Relaxed surfaces of FCdBaP (P4/nmm)

Miller indices refer to the conventional cell with roughly a = 4.3 Å, c = 9.3 Å. A slab's termination, or an adsorbate's site, needn't be the most stable one. Unless it was free, the lattice is the bulk crystal's, which may come from another functional.

A (102) slab (8 Ba, 8 Cd, 8 F and 8 P atoms), relaxed in r2SCAN:
32
Lattice="4.3465 0 0 0 12.9004 0 0 0 27.0402" pbc="T T F"
F 3.26 12.047 7.968
Cd 3.26 5.703 8.07
P 3.26 3.052 8.438
Ba 3.26 9.527 8.621
P 1.087 6.924 8.772
Ba 1.087 0.387 8.868
Cd 1.087 4.185 9.457
F 1.087 10.662 9.471
Cd 3.26 2.802 11.098
F 3.26 9.218 11.124
P 3.26 0.134 11.621
Ba 3.26 6.62 11.724
P 1.087 3.993 12.235
Ba 1.087 10.373 12.173
Cd 1.087 1.343 12.716
F 1.087 7.767 12.698
F 3.26 6.318 14.342
Cd 3.26 12.742 14.324
P 3.26 10.092 14.805
Ba 3.26 3.712 14.867
Ba 1.087 7.465 15.316
P 1.087 1.05 15.419
F 1.087 4.867 15.916
Cd 1.087 11.283 15.942
F 3.26 3.423 17.569
Cd 3.26 9.9 17.583
Ba 3.26 0.798 18.172
P 3.26 7.161 18.269
Ba 1.087 4.558 18.42
P 1.087 11.033 18.602
Cd 1.087 8.382 18.97
F 1.087 2.038 19.072

A (101) slab (6 Ba, 6 Cd, 6 F and 6 P atoms), relaxed in r2SCAN:
24
Lattice="4.3465 0 0 0 10.4759 0 0 0 27.023" pbc="T T F"
P 3.26 1.49 7.973
Cd 1.087 2.644 8.447
F 3.26 8.104 8.685
Ba 1.087 9.517 9.15
Ba 3.26 5.906 10.048
Cd 3.26 2.047 10.538
F 1.087 7.247 10.535
P 1.087 3.598 11.136
P 3.26 10.163 11.913
Cd 1.087 1.207 12.487
F 3.26 6.426 12.541
Ba 1.087 7.825 13.185
Ba 3.26 4.11 13.838
Cd 3.26 0.251 14.536
F 1.087 5.509 14.482
P 1.087 1.771 15.11
P 3.26 8.336 15.887
F 3.26 4.688 16.488
Cd 1.087 9.888 16.485
Ba 1.087 6.029 16.975
Ba 3.26 2.418 17.874
F 1.087 3.83 18.339
Cd 3.26 9.291 18.576
P 1.087 10.445 19.05

A (103) slab (8 Ba, 8 Cd, 8 F and 8 P atoms), relaxed in r2SCAN:
32
Lattice="4.3465 0 0 0 16.1518 0 0 0 24.9097" pbc="T T F"
F 1.087 14.017 7.93
P 3.26 2.723 8.126
Cd 3.26 5.366 8.143
Ba 1.087 0.242 8.222
P 1.087 6.405 9.085
F 3.26 11.478 9.084
Ba 3.26 8.958 9.348
Cd 1.087 3.68 9.369
Ba 1.087 12.621 9.995
F 1.087 9.899 10.378
P 3.26 15.498 10.535
Cd 3.26 2.038 10.764
F 3.26 8.205 11.793
Cd 1.087 0.262 11.937
P 1.087 2.963 12.049
Ba 3.26 5.555 11.961
Ba 1.087 9.203 12.948
P 3.26 11.796 12.861
Cd 3.26 14.496 12.972
F 1.087 6.554 13.117
Cd 1.087 12.721 14.146
P 1.087 15.413 14.374
F 3.26 4.86 14.532
Ba 3.26 2.137 14.915
Cd 3.26 11.079 15.541
Ba 1.087 5.8 15.562
F 1.087 3.281 15.825
P 3.26 8.353 15.825
Ba 3.26 14.517 16.688
Cd 1.087 9.393 16.767
P 1.087 12.036 16.784
F 3.26 0.742 16.979

A (201) slab (10 Ba, 10 Cd, 10 F and 10 P atoms), relaxed in r2SCAN:
40
Lattice="4.3465 0 0 0 19.5524 0 0 0 27.1103" pbc="T T F"
P 3.26 2.278 7.956
Cd 1.087 3.494 8.207
Ba 3.26 6.904 9.1
F 1.087 8.173 9.2
F 3.26 18.21 9.502
Ba 1.087 0.106 9.65
P 3.26 11.775 10.08
Cd 3.26 3.291 10.377
Cd 1.087 13.003 10.372
P 1.087 4.952 10.637
F 3.26 8.046 11.333
Ba 3.26 16.352 11.345
F 1.087 17.792 11.507
Ba 1.087 9.566 11.559
P 3.26 1.325 12.225
Cd 1.087 2.935 12.466
Cd 3.26 12.719 12.543
P 1.087 14.362 12.821
Ba 3.26 6.102 13.148
F 1.087 7.598 13.418
F 3.26 17.382 13.692
Ba 1.087 18.878 13.963
P 3.26 10.619 14.289
Cd 3.26 2.493 14.644
Cd 1.087 12.262 14.567
P 1.087 4.103 14.885
F 3.26 7.188 15.603
Ba 3.26 15.414 15.551
Ba 1.087 8.629 15.765
F 1.087 16.934 15.777
P 3.26 0.476 16.474
Cd 1.087 2.137 16.733
Cd 3.26 11.978 16.738
P 1.087 13.205 17.03
Ba 3.26 5.322 17.46
F 1.087 6.771 17.609
F 3.26 16.807 17.911
Ba 1.087 18.076 18.01
Cd 3.26 1.934 18.904
P 1.087 3.151 19.154
